Relaxed point defects in Fe2Co5 (C2/m)

Each is one defect in a periodic cell, named by the atoms that it adds and removes. Nearby atoms may have rearranged, and its site needn't be the most stable one. Unless it was free, the lattice is the bulk crystal's, which may come from another functional.

Cu in place of one Fe atom (Co60CuFe23, net moment 180 μB), relaxed in r2SCAN:
84
Lattice="8.0283 0 6.2415 0.9062 8.4419 -6.2465 -0.9062 8.4419 6.2465" pbc="T T T"
Co 1.824 8.443 -3.588
Co 3.572 7.012 -2.644
Co 3.572 9.875 -2.644
Fe 0.901 4.226 -1.787
Fe 0.901 7.038 -1.791
Fe 5.356 8.444 -1.823
Fe 0.9 9.849 -1.791
Fe 0.901 12.661 -1.787
Co 2.677 5.63 -0.887
Co 2.677 8.444 -0.884
Co 2.677 11.257 -0.887
Co -0.001 0.002 -0.003
Co 0.003 2.816 0.001
Co 4.468 4.222 0.004
Co 0.006 5.63 0.001
Co 4.471 7.038 -0.003
Co 0.003 8.444 0
Co 4.471 9.85 -0.003
Co 0.006 11.257 0.001
Co 4.468 12.666 0.004
Co 0.004 14.071 0.001
Co 1.769 1.43 0.866
Co 1.8 4.222 0.888
Co 6.268 5.63 0.883
Co 1.8 7.036 0.886
Co 6.266 8.444 0.881
Co 1.8 9.851 0.886
Co 6.268 11.257 0.883
Co 1.8 12.665 0.888
Co 1.77 15.457 0.866
Fe 3.574 2.784 1.79
Fe 3.575 5.629 1.789
Fe 8.041 7.037 1.787
Fe 3.574 8.444 1.788
Fe 8.041 9.85 1.787
Fe 3.575 11.258 1.789
Fe 3.574 14.103 1.79
Co 0.883 2.82 2.672
Co 5.351 4.22 2.669
Co 0.883 5.629 2.673
Co 5.354 7.035 2.67
Co 0.885 8.444 2.675
Co 5.353 9.852 2.67
Co 0.883 11.258 2.673
Co 5.351 12.667 2.669
Co 0.883 14.067 2.672
Co 7.148 2.813 3.571
Co 2.684 4.222 3.571
Co 7.149 5.628 3.571
Co 2.681 7.037 3.573
Co 7.154 8.444 3.57
Co 2.68 9.85 3.573
Co 7.149 11.259 3.571
Co 2.684 12.665 3.571
Co 7.148 14.074 3.571
Fe 4.461 2.818 4.458
Fe 4.46 5.632 4.458
Fe -0.003 7.036 4.457
Fe 4.462 8.444 4.451
Fe -0.003 9.851 4.457
Fe 4.46 11.255 4.458
Fe 4.461 14.069 4.458
Co 6.231 1.408 5.358
Co 6.235 4.225 5.356
Co 1.77 5.627 5.359
Co 6.237 7.04 5.361
Co 1.78 8.443 5.397
Co 6.236 9.847 5.361
Co 1.77 11.26 5.359
Co 6.235 12.662 5.356
Co 6.231 15.479 5.358
Co 3.578 7.02 6.216
Co 3.577 9.867 6.215
Co 5.36 5.627 7.128
Co 5.325 8.444 7.145
Co 5.36 11.26 7.128
Fe 7.133 4.223 8.033
Fe 7.134 7.039 8.032
Cu 2.661 8.443 8.036
Fe 7.134 9.848 8.032
Fe 7.133 12.664 8.033
Co 4.473 7.018 8.928
Co 4.473 9.869 8.928
Co 6.245 8.444 9.821

Cu in place of one Co atom (Co59CuFe24, net moment 180.7 μB), relaxed in r2SCAN:
84
Lattice="8.0283 0 6.2415 0.9062 8.4419 -6.2465 -0.9062 8.4419 6.2465" pbc="T T T"
Co 1.802 8.443 -3.56
Co 3.598 7.008 -2.699
Co 3.597 9.879 -2.699
Fe 0.9 4.225 -1.784
Fe 0.881 7.021 -1.8
Fe 5.34 8.443 -1.787
Fe 0.881 9.866 -1.8
Fe 0.9 12.663 -1.784
Co 2.679 5.65 -0.884
Cu 2.694 8.443 -0.892
Co 2.679 11.237 -0.884
Co 0.003 0.002 0.002
Co 0.003 2.816 0
Co 0.001 5.628 0
Co 4.496 7.017 0.012
Co 0.026 8.444 0.002
Co 4.496 9.87 0.012
Co 0.001 11.259 0
Co 0.003 14.072 0
Co 1.799 1.409 0.882
Co 1.798 4.223 0.886
Co 6.271 5.625 0.884
Co 1.784 7.012 0.908
Co 6.266 8.444 0.883
Co 1.784 9.875 0.908
Co 6.271 11.262 0.884
Co 1.798 12.664 0.886
Co 1.799 15.478 0.882
Fe 3.575 2.815 1.787
Fe 3.574 5.628 1.79
Fe 8.043 7.036 1.787
Fe 3.562 8.444 1.761
Fe 8.044 9.851 1.787
Fe 3.574 11.259 1.79
Fe 3.575 14.072 1.787
Co 0.883 2.82 2.672
Co 5.352 4.221 2.67
Co 0.883 5.629 2.678
Co 5.351 7.038 2.669
Co 0.886 8.444 2.673
Co 5.351 9.849 2.669
Co 0.883 11.258 2.678
Co 5.352 12.666 2.67
Co 0.883 14.067 2.672
Co 7.149 2.814 3.572
Co 2.682 4.225 3.576
Co 7.147 5.627 3.569
Co 2.682 7.037 3.571
Co 7.148 8.444 3.57
Co 2.682 9.85 3.571
Co 7.147 11.26 3.569
Co 2.682 12.662 3.576
Co 7.149 14.073 3.572
Fe 4.463 2.817 4.455
Fe 4.462 5.632 4.454
Fe -0.008 7.037 4.458
Fe 4.459 8.444 4.45
Fe -0.008 9.85 4.458
Fe 4.462 11.255 4.455
Fe 4.463 14.07 4.455
Co 6.234 1.406 5.358
Co 6.234 4.224 5.359
Co 1.766 5.631 5.36
Co 6.234 7.04 5.359
Co 1.766 8.443 5.358
Co 6.234 9.847 5.359
Co 1.766 11.256 5.36
Co 6.234 12.663 5.359
Co 6.234 15.481 5.359
Co 3.564 4.224 6.244
Co 3.564 7.038 6.244
Co 3.564 9.849 6.244
Co 3.564 12.663 6.244
Co 5.361 5.631 7.13
Co 5.36 8.443 7.131
Co 5.361 11.256 7.13
Fe 7.134 4.226 8.035
Fe 7.131 7.037 8.034
Fe 2.666 8.443 8.035
Fe 7.131 9.85 8.034
Fe 7.134 12.661 8.034
Co 4.446 7.038 8.918
Co 4.446 9.849 8.918
Co 6.241 8.443 9.818

Ge in place of one Fe atom (Co60Fe23Ge, net moment 179.4 μB), relaxed in r2SCAN:
84
Lattice="8.0283 0 6.2415 0.9062 8.4419 -6.2465 -0.9062 8.4419 6.2465" pbc="T T T"
Co 1.783 8.444 -3.57
Co 3.581 7.022 -2.654
Co 3.581 9.865 -2.654
Fe 0.897 4.223 -1.789
Fe 0.899 7.035 -1.788
Fe 5.368 8.443 -1.787
Fe 0.899 9.852 -1.788
Fe 0.898 12.664 -1.789
Co 2.673 5.63 -0.885
Co 2.672 8.444 -0.879
Co 2.673 11.257 -0.886
Co 0.003 2.817 0.003
Co 4.47 4.22 0.001
Co 0.004 5.629 0.001
Co 4.469 7.035 -0.002
Co 0.005 8.443 0.002
Co 4.469 9.852 -0.002
Co 0.004 11.258 0.001
Co 0.003 14.07 0.003
Co 1.781 1.422 0.874
Co 1.8 4.22 0.885
Co 6.267 5.629 0.883
Co 1.799 7.035 0.888
Co 6.265 8.444 0.882
Co 1.799 9.852 0.887
Co 6.267 11.258 0.884
Co 1.8 12.667 0.885
Co 1.782 15.466 0.874
Fe 3.573 2.814 1.788
Fe 3.574 5.628 1.789
Fe 8.039 7.036 1.785
Fe 3.573 8.443 1.788
Fe 8.039 9.851 1.785
Fe 3.574 11.259 1.789
Fe 3.573 14.073 1.788
Co 0.881 2.819 2.674
Co 5.351 4.222 2.671
Co 0.885 5.628 2.672
Co 5.353 7.036 2.668
Co 0.886 8.444 2.673
Co 5.353 9.851 2.668
Co 0.885 11.259 2.671
Co 5.351 12.665 2.671
Co 0.881 14.068 2.674
Co 7.151 2.816 3.57
Co 2.682 4.22 3.572
Co 7.148 5.63 3.571
Co 2.683 7.035 3.571
Co 7.149 8.443 3.57
Co 2.683 9.852 3.571
Co 7.148 11.257 3.571
Co 2.682 12.666 3.573
Co 7.151 14.071 3.571
Fe 4.463 8.444 4.449
Fe 4.464 2.821 4.46
Fe 4.46 5.633 4.456
Fe -0.007 7.034 4.458
Fe -0.007 9.853 4.458
Fe 4.46 11.255 4.456
Fe 4.463 14.066 4.459
Co 1.762 8.443 5.349
Co 6.233 1.409 5.357
Co 6.237 4.223 5.358
Co 1.767 5.626 5.356
Co 6.236 7.036 5.357
Co 6.236 9.851 5.358
Co 1.767 11.261 5.356
Co 6.237 12.664 5.358
Co 6.233 15.478 5.357
Co 8.027 0.002 6.24
Co 3.564 4.225 6.247
Co 3.571 7.026 6.228
Co 3.572 9.861 6.227
Co 5.364 5.627 7.128
Co 5.374 8.443 7.129
Co 5.364 11.26 7.128
Fe 7.133 4.222 8.033
Fe 7.137 7.036 8.035
Ge 2.674 8.444 8.039
Fe 7.137 9.851 8.035
Fe 7.133 12.665 8.033
Co 4.462 7.022 8.928
Co 4.462 9.865 8.928
Co 6.248 8.444 9.818

Ge in place of one Co atom (Co59Fe24Ge, net moment 180.1 μB), relaxed in r2SCAN:
84
Lattice="8.0283 0 6.2415 0.9062 8.4419 -6.2465 -0.9062 8.4419 6.2465" pbc="T T T"
Co 0.906 8.442 -6.245
Co 1.781 8.442 -3.576
Co 3.595 7.013 -2.695
Co 3.595 9.871 -2.695
Fe 0.893 4.215 -1.792
Fe 0.87 7.011 -1.8
Fe 5.373 8.442 -1.798
Fe 0.87 9.873 -1.8
Fe 0.893 12.669 -1.792
Co 2.665 5.606 -0.893
Ge 2.729 8.442 -0.876
Co 2.665 11.278 -0.893
Co 0.001 2.813 0
Co 4.489 7.017 0.009
Co 4.489 9.867 0.009
Co 0.001 14.071 0
Co 1.797 1.407 0.885
Co 1.793 4.222 0.888
Co 6.273 5.619 0.885
Co 1.787 7.018 0.904
Co 6.269 8.442 0.883
Co 1.787 9.866 0.904
Co 6.273 11.265 0.885
Co 1.793 12.662 0.888
Co 1.797 15.476 0.885
Fe 3.572 2.813 1.785
Fe 3.573 5.623 1.788
Fe 8.036 7.034 1.785
Fe 3.571 8.442 1.794
Fe 8.036 9.85 1.785
Fe 3.573 11.26 1.788
Fe 3.572 14.071 1.785
Co 0.879 2.816 2.67
Co 5.35 4.219 2.669
Co 0.878 5.627 2.677
Co 5.349 7.032 2.667
Co 0.88 8.442 2.673
Co 5.349 9.851 2.667
Co 0.878 11.257 2.677
Co 5.35 12.665 2.669
Co 0.879 14.068 2.67
Co 7.145 2.812 3.57
Co 2.681 4.222 3.572
Co 7.146 5.625 3.569
Co 2.677 7.033 3.57
Co 7.141 8.442 3.569
Co 2.677 9.851 3.57
Co 7.146 11.259 3.569
Co 2.681 12.662 3.572
Co 7.145 14.072 3.57
Fe 4.462 2.818 4.454
Fe 4.458 5.629 4.453
Fe -0.011 7.036 4.459
Fe 4.455 8.442 4.451
Fe -0.011 9.848 4.459
Fe 4.458 11.254 4.453
Fe 4.462 14.065 4.454
Co 6.232 1.408 5.359
Co 6.231 4.221 5.356
Co 1.761 5.628 5.36
Co 6.228 7.035 5.356
Co 1.763 8.442 5.358
Co 6.228 9.848 5.356
Co 1.761 11.255 5.36
Co 6.231 12.662 5.356
Co 6.232 15.476 5.359
Co 3.562 4.223 6.244
Co 8.025 5.624 6.243
Co 3.562 7.035 6.242
Co 8.027 8.442 6.241
Co 3.562 9.849 6.242
Co 8.025 11.26 6.243
Co 3.562 12.661 6.244
Co 5.358 5.63 7.128
Co 5.358 8.442 7.127
Co 5.358 11.253 7.128
Fe 7.127 4.222 8.031
Fe 7.13 7.033 8.033
Fe 2.664 8.442 8.028
Fe 7.13 9.851 8.033
Fe 7.127 12.662 8.031
Co 4.443 7.036 8.915
Co 4.443 9.848 8.915
Co 6.24 8.442 9.817

Sn in place of one Fe atom (Co60Fe23Sn, net moment 179.1 μB), relaxed in r2SCAN:
84
Lattice="8.0283 0 6.2415 0.9062 8.4419 -6.2465 -0.9062 8.4419 6.2465" pbc="T T T"
Co 1.773 8.443 -3.569
Co 3.558 6.981 -2.596
Co 3.558 9.906 -2.597
Fe 0.898 4.23 -1.785
Fe 0.895 7.036 -1.784
Fe 5.372 8.443 -1.771
Fe 0.895 9.85 -1.784
Fe 0.898 12.657 -1.785
Co 2.665 5.619 -0.867
Co 2.666 8.444 -0.863
Co 2.666 11.268 -0.868
Co 0.003 5.633 0.004
Co 4.47 7.032 0.005
Co 0.004 8.443 0.005
Co 4.47 9.855 0.005
Co 0.003 11.254 0.004
Co 1.722 1.476 0.844
Co 1.722 15.412 0.844
Co 1.795 4.223 0.891
Co 6.268 5.625 0.882
Co 1.797 7.034 0.896
Co 6.266 8.444 0.881
Co 1.797 9.854 0.895
Co 6.268 11.262 0.882
Co 1.795 12.663 0.89
Fe 3.572 2.828 1.788
Fe 3.575 5.626 1.788
Fe 8.034 7.034 1.783
Fe 3.573 8.444 1.788
Fe 8.034 9.853 1.783
Fe 3.575 11.261 1.788
Fe 3.572 14.059 1.788
Co 0.872 2.824 2.68
Co 5.357 4.223 2.665
Co 0.885 5.625 2.675
Co 5.356 7.035 2.661
Co 0.887 8.444 2.678
Co 5.356 9.852 2.661
Co 0.885 11.262 2.675
Co 5.357 12.664 2.666
Co 0.872 14.063 2.68
Co 7.166 2.829 3.576
Co 2.682 4.221 3.572
Co 7.15 5.632 3.569
Co 2.685 7.032 3.565
Co 7.151 8.444 3.567
Co 2.685 9.855 3.565
Co 7.15 11.255 3.569
Co 2.682 12.666 3.573
Co 7.166 14.058 3.576
Fe 4.469 5.621 4.435
Fe 4.47 8.444 4.435
Fe 4.469 11.266 4.436
Fe 4.467 2.829 4.467
Fe -0.007 7.03 4.456
Fe -0.007 9.857 4.456
Fe 4.467 14.058 4.468
Co 1.764 5.618 5.348
Co 1.757 8.443 5.339
Co 1.764 11.269 5.348
Co 6.233 1.414 5.359
Co 6.237 4.23 5.355
Co 6.239 7.036 5.351
Co 6.239 9.851 5.351
Co 6.237 12.657 5.355
Co 6.233 15.473 5.359
Co 8.017 0.002 6.234
Co 8.013 2.834 6.237
Co 3.566 4.226 6.246
Co 3.601 6.981 6.169
Co 3.601 9.906 6.169
Co 3.566 12.661 6.246
Co 8.013 14.053 6.237
Co 5.374 5.624 7.125
Co 5.386 8.443 7.125
Co 5.374 11.263 7.125
Fe 7.133 4.224 8.034
Fe 7.142 7.036 8.036
Sn 2.665 8.443 8.026
Fe 7.141 9.851 8.036
Fe 7.133 12.663 8.034
Co 4.509 6.979 8.958
Co 4.51 9.908 8.958
Co 6.255 8.444 9.824

Sn in place of one Co atom (Co59Fe24Sn, net moment 179.7 μB), relaxed in r2SCAN:
84
Lattice="8.0283 0 6.2415 0.9062 8.4419 -6.2465 -0.9062 8.4419 6.2465" pbc="T T T"
Co 0.909 8.442 -6.24
Co 1.775 8.442 -3.585
Co 3.624 6.975 -2.751
Co 3.624 9.909 -2.751
Fe 0.889 4.214 -1.785
Fe 0.809 6.971 -1.827
Fe 5.391 8.442 -1.806
Fe 0.809 9.913 -1.827
Fe 0.889 12.67 -1.785
Co 2.661 5.597 -0.894
Sn 2.705 8.442 -0.889
Co 2.661 11.287 -0.894
Co 0.001 2.816 0.004
Co 4.541 6.98 0.034
Co 4.541 9.904 0.034
Co 0.001 14.068 0.004
Co 1.8 1.41 0.882
Co 1.793 4.221 0.891
Co 6.288 5.605 0.891
Co 6.278 8.442 0.888
Co 6.288 11.278 0.891
Co 1.793 12.663 0.891
Co 1.8 15.474 0.882
Co 1.762 6.976 0.965
Co 1.762 9.907 0.965
Fe 3.582 2.823 1.764
Fe 3.575 5.616 1.793
Fe 8.037 7.03 1.782
Fe 3.575 8.442 1.809
Fe 8.037 9.853 1.782
Fe 3.575 11.268 1.793
Fe 3.582 14.06 1.764
Co 0.876 2.823 2.666
Co 5.349 4.212 2.665
Co 0.87 5.617 2.699
Co 5.347 7.027 2.669
Co 0.874 8.442 2.69
Co 5.347 9.856 2.669
Co 0.87 11.267 2.699
Co 5.349 12.672 2.665
Co 0.876 14.061 2.666
Co 7.145 2.809 3.572
Co 2.683 4.22 3.571
Co 7.129 5.608 3.56
Co 2.677 7.03 3.577
Co 7.128 8.442 3.56
Co 2.677 9.854 3.577
Co 7.129 11.276 3.56
Co 2.683 12.663 3.571
Co 7.145 14.075 3.572
Fe 4.471 2.821 4.448
Fe 4.455 8.442 4.449
Fe 4.471 14.062 4.448
Fe 4.458 5.626 4.451
Fe -0.013 7.035 4.468
Fe -0.013 9.849 4.468
Fe 4.458 11.258 4.451
Co 6.239 1.409 5.36
Co 6.231 4.221 5.356
Co 1.761 5.625 5.36
Co 6.221 7.034 5.354
Co 1.763 8.442 5.357
Co 6.221 9.849 5.354
Co 1.761 11.259 5.36
Co 6.231 12.663 5.356
Co 6.239 15.475 5.36
Co 3.568 4.222 6.237
Co 8.017 5.619 6.25
Co 3.565 7.034 6.234
Co 8.017 8.442 6.244
Co 3.565 9.85 6.234
Co 8.017 11.264 6.25
Co 3.568 12.662 6.237
Co 5.361 5.631 7.126
Co 5.359 8.442 7.125
Co 5.361 11.253 7.126
Fe 7.129 4.228 8.036
Fe 7.127 7.034 8.038
Fe 2.672 8.442 8.013
Fe 7.127 9.85 8.038
Fe 7.129 12.656 8.036
Co 4.45 7.035 8.908
Co 4.45 9.849 8.908
Co 6.242 8.442 9.82

Li in place of one Fe atom (Co60Fe23Li, net moment 179.7 μB), relaxed in r2SCAN:
84
Lattice="8.0283 0 6.2415 0.9062 8.4419 -6.2465 -0.9062 8.4419 6.2465" pbc="T T T"
Co 1.815 8.443 -3.585
Co 3.575 7.022 -2.655
Co 3.575 9.865 -2.654
Fe 0.902 4.224 -1.788
Fe 0.9 7.037 -1.791
Fe 5.359 8.444 -1.817
Fe 0.9 9.85 -1.791
Fe 0.902 12.663 -1.788
Co 2.677 5.63 -0.889
Co 2.68 8.443 -0.891
Co 2.677 11.257 -0.889
Co 0.005 2.815 0.002
Co 4.469 4.223 0.003
Co 0.005 5.629 0.001
Co 4.471 7.038 -0.003
Co 0.005 8.444 -0.001
Co 4.471 9.849 -0.003
Co 0.005 11.258 0.001
Co 4.469 12.664 0.003
Co 0.005 14.072 0.002
Co 1.777 1.422 0.871
Co 1.8 4.223 0.885
Co 6.267 5.63 0.884
Co 1.801 7.036 0.884
Co 6.267 8.443 0.883
Co 1.801 9.851 0.884
Co 6.267 11.257 0.884
Co 1.8 12.664 0.885
Co 1.777 15.465 0.871
Fe 3.574 2.791 1.79
Fe 3.575 5.631 1.789
Fe 8.039 7.037 1.788
Fe 3.574 8.443 1.788
Fe 8.039 9.85 1.788
Fe 3.575 11.257 1.789
Fe 3.574 14.096 1.79
Co 0.889 2.814 2.67
Co 5.352 4.222 2.67
Co 0.884 5.629 2.672
Co 5.352 7.036 2.672
Co 0.884 8.443 2.673
Co 5.352 9.85 2.672
Co 0.884 11.258 2.672
Co 5.351 12.665 2.67
Co 0.889 14.073 2.67
Co 7.148 2.813 3.572
Co 2.682 4.223 3.572
Co 7.149 5.628 3.571
Co 2.68 7.037 3.573
Co 7.151 8.443 3.572
Co 2.68 9.849 3.573
Co 7.149 11.259 3.571
Co 2.682 12.664 3.572
Co 7.148 14.074 3.572
Fe 4.459 2.813 4.452
Fe 4.458 5.632 4.46
Fe -0.006 7.037 4.456
Fe 4.458 8.443 4.459
Fe -0.005 9.85 4.456
Fe 4.458 11.255 4.46
Fe 4.459 14.075 4.452
Co 6.233 1.408 5.359
Co 6.234 4.223 5.358
Co 1.771 5.633 5.364
Co 6.236 7.039 5.362
Co 1.777 8.443 5.387
Co 6.236 9.848 5.362
Co 1.771 11.254 5.364
Co 6.234 12.664 5.358
Co 6.233 15.479 5.359
Co 3.571 7.027 6.229
Co -0.901 8.443 6.248
Co 3.571 9.86 6.228
Co 5.354 5.632 7.13
Co 5.335 8.443 7.14
Co 5.354 11.255 7.13
Fe 7.133 4.223 8.033
Fe 7.136 7.038 8.031
Li 2.67 8.444 8.033
Fe 7.136 9.849 8.031
Fe 7.133 12.664 8.033
Co 4.468 7.023 8.923
Co 4.469 9.864 8.923
Co 6.238 8.443 9.817

Li in place of one Co atom (Co59Fe24Li, net moment 180.4 μB), relaxed in r2SCAN:
84
Lattice="8.0283 0 6.2415 0.9062 8.4419 -6.2465 -0.9062 8.4419 6.2465" pbc="T T T"
Co 1.798 8.444 -3.565
Co 3.588 7.013 -2.691
Co 3.588 9.874 -2.69
Fe 0.9 4.224 -1.788
Fe 0.893 7.03 -1.793
Fe 5.348 8.443 -1.787
Fe 0.893 9.857 -1.793
Fe 0.9 12.663 -1.788
Co 2.68 5.637 -0.885
Li 2.735 8.444 -0.877
Co 2.68 11.249 -0.885
Co 0.001 0.002 0
Co 0.004 2.815 -0.001
Co 0.004 5.63 -0.001
Co 4.492 7.02 0.011
Co 0.021 8.444 0
Co 4.492 9.867 0.01
Co 0.003 11.257 -0.001
Co 0.004 14.073 -0.001
Co 1.798 1.408 0.883
Co 1.796 4.222 0.887
Co 6.271 5.624 0.885
Co 1.783 7.02 0.895
Co 6.26 8.443 0.88
Co 1.783 9.867 0.895
Co 6.271 11.264 0.885
Co 1.796 12.666 0.887
Co 1.798 15.479 0.883
Fe 3.573 2.815 1.79
Fe 3.572 5.633 1.784
Fe 8.042 7.037 1.787
Fe 3.566 8.444 1.767
Fe 8.042 9.85 1.787
Fe 3.572 11.254 1.784
Fe 3.574 14.073 1.791
Co 0.884 2.815 2.674
Co 5.351 4.222 2.671
Co 0.883 5.63 2.675
Co 5.352 7.037 2.67
Co 0.889 8.443 2.664
Co 5.352 9.85 2.67
Co 0.883 11.258 2.675
Co 5.351 12.665 2.671
Co 0.884 14.072 2.674
Co 7.148 2.815 3.571
Co 2.682 4.226 3.576
Co 7.15 5.63 3.571
Co 2.68 7.037 3.57
Co 7.149 8.444 3.57
Co 2.68 9.85 3.57
Co 7.15 11.258 3.571
Co 2.682 12.661 3.576
Co 7.148 14.072 3.571
Fe 4.457 2.813 4.457
Fe 4.461 5.632 4.454
Fe -0.007 7.038 4.456
Fe 4.459 8.444 4.452
Fe -0.007 9.849 4.456
Fe 4.461 11.255 4.454
Fe 4.457 14.074 4.457
Co 6.235 1.408 5.358
Co 6.233 4.224 5.357
Co 1.765 5.633 5.36
Co 6.235 7.04 5.36
Co 1.766 8.443 5.359
Co 6.235 9.847 5.36
Co 1.765 11.255 5.36
Co 6.233 12.663 5.358
Co 6.235 15.479 5.358
Co 3.563 4.225 6.245
Co 3.563 7.038 6.246
Co 3.563 9.849 6.246
Co 3.564 12.662 6.245
Co 5.36 5.632 7.13
Co 5.358 8.443 7.131
Co 5.36 11.255 7.13
Fe 7.132 4.225 8.032
Fe 7.13 7.035 8.033
Fe 2.662 8.443 8.042
Fe 7.13 9.852 8.033
Fe 7.133 12.662 8.032
Co 4.445 7.038 8.919
Co 4.445 9.849 8.919
Co 6.242 8.444 9.817

Ti in place of one Fe atom (Co60Fe23Ti, net moment 178.4 μB), relaxed in r2SCAN:
84
Lattice="8.0283 0 6.2415 0.9062 8.4419 -6.2465 -0.9062 8.4419 6.2465" pbc="T T T"
Co 1.779 8.442 -3.571
Co 3.575 7.014 -2.645
Co 3.575 9.869 -2.645
Fe 0.897 4.225 -1.788
Fe 0.895 7.035 -1.789
Fe 5.369 8.442 -1.778
Fe 0.895 9.849 -1.789
Fe 0.897 12.659 -1.788
Co 2.664 5.619 -0.872
Co 2.667 8.442 -0.878
Co 2.664 11.264 -0.872
Co 0 5.631 0.002
Co 4.467 7.033 -0.001
Co 0.002 8.442 0
Co 4.467 9.851 -0.001
Co 0 11.253 0.002
Co 1.766 1.435 0.868
Co 1.794 4.219 0.888
Co 6.264 5.626 0.88
Co 1.795 7.034 0.889
Co 6.264 8.442 0.883
Co 1.795 9.85 0.889
Co 6.264 11.258 0.88
Co 1.794 12.664 0.888
Co 1.766 15.449 0.868
Fe 3.57 2.825 1.788
Fe 3.57 5.629 1.788
Fe 8.035 7.035 1.784
Fe 3.57 8.442 1.788
Fe 8.035 9.849 1.784
Fe 3.57 11.254 1.788
Fe 3.57 14.059 1.788
Co 0.878 2.815 2.675
Co 5.352 4.219 2.666
Co 0.882 5.627 2.674
Co 5.35 7.034 2.665
Co 0.882 8.442 2.673
Co 5.35 9.849 2.665
Co 0.882 11.257 2.674
Co 5.352 12.665 2.666
Co 0.878 14.068 2.675
Co 7.159 2.824 3.574
Co 2.678 4.22 3.571
Co 7.146 5.63 3.568
Co 2.681 7.033 3.57
Co 7.144 8.442 3.571
Co 2.681 9.851 3.57
Co 7.146 11.253 3.568
Co 2.678 12.664 3.571
Co 7.159 14.059 3.574
Fe 4.464 5.62 4.439
Fe 4.461 8.442 4.447
Fe 4.464 11.264 4.439
Fe 4.459 2.819 4.458
Fe -0.009 7.032 4.457
Fe -0.009 9.851 4.457
Fe 4.459 14.064 4.458
Co 1.759 8.442 5.347
Co 6.231 1.409 5.357
Co 6.231 4.225 5.355
Co 1.764 5.622 5.355
Co 6.233 7.034 5.355
Co 6.233 9.85 5.355
Co 1.764 11.261 5.355
Co 6.231 12.659 5.355
Co 6.231 15.474 5.357
Co 8.024 0 6.239
Co 8.014 2.826 6.236
Co 3.563 4.222 6.244
Co 3.575 7.011 6.213
Co 3.575 9.872 6.213
Co 3.563 12.661 6.244
Co 8.014 14.058 6.236
Co 5.363 5.628 7.126
Co 5.371 8.442 7.124
Co 5.363 11.256 7.126
Fe 7.131 4.222 8.032
Fe 7.134 7.035 8.034
Ti 2.667 8.442 8.029
Fe 7.134 9.848 8.034
Fe 7.131 12.662 8.032
Co 4.467 7.011 8.933
Co 4.467 9.872 8.933
Co 6.245 8.442 9.819

Ti in place of one Co atom (Co59Fe24Ti, net moment 179 μB), relaxed in r2SCAN:
84
Lattice="8.0283 0 6.2415 0.9062 8.4419 -6.2465 -0.9062 8.4419 6.2465" pbc="T T T"
Co 1.778 8.442 -3.579
Co 3.598 7.011 -2.707
Co 3.598 9.873 -2.707
Fe 0.893 4.22 -1.788
Fe 0.854 7.007 -1.809
Fe 5.386 8.442 -1.802
Fe 0.854 9.877 -1.809
Fe 0.893 12.664 -1.788
Co 2.664 5.611 -0.891
Ti 2.708 8.442 -0.875
Co 2.664 11.273 -0.891
Co 0 0 0.001
Co 0.001 2.815 0.003
Co 4.497 7.011 0.013
Co 4.497 9.872 0.013
Co 0.001 14.069 0.003
Co 1.798 1.408 0.886
Co 1.794 4.224 0.886
Co 6.284 5.611 0.89
Co 1.779 7.012 0.918
Co 6.27 8.442 0.884
Co 1.779 9.872 0.918
Co 6.284 11.273 0.89
Co 1.794 12.66 0.886
Co 1.798 15.475 0.886
Fe 3.578 2.824 1.77
Fe 3.571 5.623 1.788
Fe 8.037 7.033 1.784
Fe 3.577 8.442 1.807
Fe 8.037 9.85 1.784
Fe 3.571 11.26 1.788
Fe 3.578 14.06 1.77
Co 0.882 2.816 2.669
Co 5.349 4.217 2.668
Co 0.873 5.615 2.693
Co 5.348 7.03 2.668
Co 0.879 8.442 2.678
Co 5.348 9.853 2.668
Co 0.873 11.268 2.693
Co 5.349 12.667 2.668
Co 0.882 14.067 2.669
Co 7.145 2.811 3.571
Co 2.683 4.219 3.571
Co 7.136 5.617 3.564
Co 2.677 7.031 3.574
Co 7.135 8.442 3.564
Co 2.677 9.852 3.574
Co 7.136 11.267 3.564
Co 2.683 12.665 3.571
Co 7.145 14.072 3.571
Fe 4.462 2.814 4.451
Fe 4.457 5.626 4.452
Fe -0.011 7.035 4.462
Fe 4.457 8.442 4.454
Fe -0.011 9.849 4.462
Fe 4.457 11.258 4.452
Fe 4.462 14.07 4.451
Co 6.235 1.408 5.359
Co 6.231 4.22 5.355
Co 1.763 5.628 5.361
Co 6.226 7.035 5.355
Co 1.764 8.442 5.36
Co 6.226 9.849 5.355
Co 1.763 11.256 5.361
Co 6.231 12.663 5.355
Co 6.235 15.475 5.359
Co 3.565 4.217 6.239
Co 8.024 5.627 6.246
Co 3.562 7.034 6.239
Co 8.02 8.442 6.236
Co 3.562 9.85 6.239
Co 8.024 11.256 6.246
Co 3.565 12.666 6.239
Co 5.359 5.631 7.125
Co 5.356 8.442 7.129
Co 5.359 11.253 7.125
Fe 7.131 4.225 8.034
Fe 7.131 7.034 8.033
Fe 2.666 8.442 8.027
Fe 7.131 9.85 8.033
Fe 7.131 12.659 8.034
Co 4.445 7.033 8.912
Co 4.445 9.85 8.912
Co 6.243 8.442 9.815
